Relaxed crystal structures

Co5AsO8 (R-3m), relaxed in r2SCAN+U:
{"group": "R-3m", "cell": {"a": 5.835, "c": 14.893}, "sites": [["Co", "6c", 0, 0, 0.3635], ["Co", "9d", 0.5, 0, 0.5], ["As", "3a", 0, 0, 0], ["O", "6c", 0, 0, 0.2347], ["O", "18h", 0.1473, 0.8527, 0.075]]}

Co5AsO8 (C2/m), relaxed in r2SCAN+U:
{"group": "C2/m", "cell": {"a": 10.156, "b": 5.848, "c": 6.007, "beta": 124.2}, "sites": [["Co", "2c", 0, 0, 0.5], ["Co", "4f", 0.25, 0.25, 0.5], ["Co", "4i", 0.361, 0, 0.0915], ["As", "2a", 0, 0, 0], ["O", "4i", 0.2217, 0, 0.7004], ["O", "4i", 0.2203, 0, 0.2261], ["O", "8j", 0, 0.2213, 0.223]]}

Co4AsO7 (F-43m), relaxed in r2SCAN+U:
{"group": "F-43m", "cell": {"a": 8.3}, "sites": [["Co", "16e", 0.3807, 0.3807, 0.3807], ["As", "4a", 0, 0, 0], ["O", "4c", 0.25, 0.25, 0.25], ["O", "24f", 0.2239, 0, 0]]}
